Relaxed surfaces of Pt11Ge6 (Imm2)

Miller indices refer to the conventional cell with roughly a = 7.0 Å, b = 11.6 Å, c = 6.7 Å. A slab's termination, or an adsorbate's site, needn't be the most stable one. Unless it was free, the lattice is the bulk crystal's, which may come from another functional.

A (101) slab (18 Ge and 33 Pt atoms), relaxed in r2SCAN with the first 17 atoms held:
51
Lattice="7.5547 0 0 -1.2178 7.4559 0 0 0 27.5991" pbc="T T F"
Ge 6.64 1.918 11.981
Ge 0.823 6.863 11.981
Pt 3.889 1.257 12.105
Pt 0.614 4.041 12.105
Pt 5.294 3.854 12.648
Pt 2.95 5.846 12.648
Pt 5.724 6.735 12.621
Pt 1.214 1.429 13.077
Ge 2.9 3.412 13.205
Ge 6.678 4.864 14.369
Ge 3.723 7.375 14.369
Pt 6.413 2.149 14.647
Pt 1.087 6.675 14.647
Pt 3.598 1.858 15.032
Pt 1.254 3.85 15.032
Pt 5.847 6.879 15.473
Ge 1.154 1.357 15.618
Ge 5.234 3.085 7.249
Ge 2.201 5.663 7.249
Pt 5.016 0.636 7.495
Pt -0.181 5.053 7.495
Pt 2.623 3.087 7.836
Pt 2.199 0.297 7.944
Pt -0.061 2.218 7.944
Ge 6.136 7.219 7.922
Pt 4.5 5.294 7.989
Ge 3.713 1.435 9.54
Ge 0.818 3.896 9.54
Pt 5.739 3.368 9.792
Pt 2.399 6.207 9.792
Pt 6.015 0.52 10.134
Pt -0.456 6.02 10.134
Pt 3.011 3.542 10.654
Ge 4.668 5.493 10.681
Pt 6.642 4.536 16.858
Pt 3.406 7.286 16.858
Ge 4.875 2.643 16.968
Ge 1.822 5.237 16.968
Pt 2.273 2.674 17.418
Pt 7.111 1.795 17.608
Pt 0.625 7.308 17.608
Pt 4.033 4.746 17.982
Ge 5.758 6.775 18.034
Pt 5.07 2.361 19.497
Pt 1.513 5.384 19.497
Ge 2.933 0.485 19.728
Ge 0.006 2.973 19.728
Pt 6.308 5.036 19.707
Pt 3.953 7.037 19.707
Pt 2.37 2.789 20.138
Ge 3.941 4.637 20.514

A (101) slab (18 Ge and 33 Pt atoms), relaxed in r2SCAN with the first 17 atoms held:
51
Lattice="7.5547 0 0 -1.2178 7.4559 0 0 0 27.6688" pbc="T T F"
Ge 3.807 1.485 11.981
Ge 0.852 3.997 11.981
Pt 5.77 3.297 12.259
Pt 2.324 6.227 12.259
Pt 5.938 0.472 12.644
Pt -0.491 5.936 12.644
Pt 2.975 3.501 13.085
Ge 4.619 5.435 13.23
Ge 6.64 1.918 14.464
Ge 0.823 6.863 14.464
Pt 3.889 1.257 14.588
Pt 0.614 4.041 14.588
Pt 5.294 3.854 15.131
Pt 2.95 5.846 15.131
Pt 5.724 6.735 15.104
Pt 1.214 1.429 15.56
Ge 2.9 3.412 15.688
Ge 5.292 0.454 7.226
Ge -0.405 5.296 7.226
Pt 6.857 2.836 7.457
Pt 1.693 7.225 7.457
Ge 1.632 1.921 7.91
Pt 0.002 0.002 8.042
Pt 4.07 2.429 7.969
Pt 1.741 4.408 7.969
Ge 5.539 3.565 9.521
Ge 2.626 6.041 9.521
Pt 5.399 0.729 9.804
Pt -0.151 5.446 9.804
Pt 2.457 0.548 10.205
Pt 0.145 2.513 10.205
Pt 2.857 3.361 10.325
Pt 4.697 5.526 10.675
Ge 0.098 0.116 10.834
Ge 6.672 4.839 16.857
Ge 3.701 7.365 16.857
Pt 6.417 2.129 17.116
Pt 1.067 6.676 17.116
Pt 3.647 1.872 17.506
Pt 1.26 3.901 17.506
Pt 5.797 6.821 17.97
Ge 1.13 1.329 18.079
Pt 6.694 4.433 19.379
Pt 3.296 7.321 19.379
Ge 4.776 2.492 19.664
Ge 1.69 5.115 19.664
Pt 2.211 2.602 19.88
Pt 7.047 1.662 19.971
Pt 0.504 7.223 19.971
Pt 4.042 4.755 20.115
Ge 5.618 6.61 20.471

A (110) slab (24 Ge and 44 Pt atoms), relaxed in r2SCAN:
68
Lattice="6.5864 0 0 0 13.5982 0 0 0 26.4733" pbc="T T F"
Ge 6.513 13.448 7.066
Ge 3.115 2.373 7.788
Pt 0.695 2.137 7.872
Pt 4.173 9.033 7.915
Ge 6.551 9.135 7.913
Pt 2.16 4.587 8.331
Pt 5.527 11.445 8.274
Pt 4.817 0.846 8.609
Pt 1.653 7.515 8.557
Pt 5.048 3.627 8.772
Ge 6.552 5.651 8.802
Pt 1.898 10.311 8.91
Ge 3.366 12.43 9.044
Pt 4.152 6.29 9.137
Pt 0.964 12.984 9.303
Ge 3.519 8.496 10.124
Ge 0.37 1.678 10.215
Pt 6.199 7.593 10.468
Pt 2.839 0.866 10.594
Ge 3.212 4.412 10.585
Ge 6.533 11.158 10.673
Pt 0.723 4.117 10.806
Pt 4.098 10.91 10.926
Pt 5.449 13.428 11.321
Pt 4.777 2.735 11.446
Pt 2.097 6.574 11.374
Pt 1.485 9.499 11.586
Pt 4.987 5.546 12.017
Pt 1.814 12.286 12.123
Pt 4.156 8.403 12.507
Pt 0.852 1.641 12.659
Ge 3.287 1.425 12.929
Ge 6.548 8.12 12.867
Ge 6.549 3.925 13.166
Ge 3.256 10.576 13.307
Ge 6.581 13.076 13.545
Ge 3.255 6.381 13.607
Pt 4.145 12.86 13.814
Pt 0.863 6.098 13.966
Pt 5.107 2.215 14.35
Pt 1.694 8.955 14.456
Pt 4.778 5.001 14.888
Pt 1.484 11.765 15.027
Pt 5.39 7.926 15.099
Pt 2.156 1.073 15.153
Pt 0.805 3.591 15.547
Pt 4.017 10.384 15.668
Ge 3.239 3.343 15.8
Pt 6.132 0.037 15.879
Ge 6.505 10.089 15.888
Pt 2.906 6.908 16.005
Ge 0.226 6.005 16.349
Ge 3.663 12.823 16.258
Pt 4.257 1.517 17.17
Pt 0.859 8.211 17.336
Ge 0.073 2.071 17.429
Pt 5.191 4.19 17.564
Ge 3.259 8.85 17.672
Pt 1.755 10.874 17.701
Pt 1.524 0.057 17.864
Pt 4.946 6.986 17.917
Pt 5.453 9.914 18.143
Pt 2.233 3.056 18.2
Ge 3.258 5.366 18.56
Pt 0.88 5.468 18.559
Pt 3.988 12.364 18.601
Ge 6.408 12.128 18.685
Ge 3.22 1.053 19.407

A (112) slab (24 Ge and 44 Pt atoms), relaxed in r2SCAN with the first 26 atoms held:
68
Lattice="7.5547 0 0 -2.248 12.52 0 0 0 25.702" pbc="T T F"
Ge 1.189 6.881 10.779
Ge 3.266 10.536 10.994
Pt 1.138 9.34 11.213
Pt 4.579 2.324 11.317
Pt -1.635 10.169 11.534
Pt 5.231 5.156 11.616
Pt 1.418 12.192 11.829
Pt 0.491 4.739 11.858
Ge 0.914 0.329 11.971
Ge 2.935 4.049 12.203
Ge 4.965 7.765 12.416
Pt 2.835 6.573 12.633
Pt 4.092 11.972 12.791
Pt 6.941 2.236 12.911
Pt 2.261 1.853 13.339
Pt 3.002 9.326 13.377
Ge 0.365 10.079 13.393
Ge 4.655 1.229 13.68
Ge -0.823 4.884 13.895
Pt 4.604 3.688 14.114
Pt 5.797 9.192 14.217
Pt 1.831 4.517 14.434
Pt -1.106 12.024 14.517
Pt 4.884 6.541 14.729
Pt 1.709 11.607 14.759
Ge 2.132 7.198 14.872
Ge 3.029 8.971 7.709
Pt 5.291 0.689 7.83
Pt 2.338 1.465 7.831
Ge 0.13 0.371 7.859
Pt 5.238 8.002 8.099
Pt -0.45 2.759 8.192
Ge 1.933 3.816 8.152
Pt 4.465 3.3 8.369
Pt 0.921 8.032 8.516
Pt 1.63 10.825 8.654
Ge 5.266 5.613 8.816
Pt 4.439 10.775 8.797
Pt 0.185 5.413 8.93
Ge -0.73 9.733 9.078
Ge 3.819 0.71 9.635
Pt -0.692 12.137 9.761
Pt 2.988 5.247 9.87
Pt 3.414 8.061 10.156
Pt 1.703 2.511 10.541
Ge 6.715 3.182 10.502
Pt -1.173 7.446 10.499
Ge 4.145 10.853 15.121
Ge 0.788 2.223 15.265
Pt 6.281 0.83 15.522
Pt 0.032 6.294 15.629
Pt 0.611 9.144 15.891
Pt 3.565 8.613 16.341
Ge 4.3 3.734 16.567
Ge 5.925 8.064 16.74
Pt 2.803 5.927 16.888
Ge 0.447 11.68 16.926
Pt -1.771 10.541 16.985
Pt 1.984 3.293 17.139
Pt 4.014 1.307 17.307
Pt 6.578 2.998 17.31
Pt 2.87 11.172 17.338
Pt 1.023 0.836 17.383
Pt 5.564 5.668 17.413
Ge 0.429 5.003 17.884
Ge 6.274 0.631 18.214
Pt 0.31 7.411 18.158
Ge 2.062 9.023 18.21
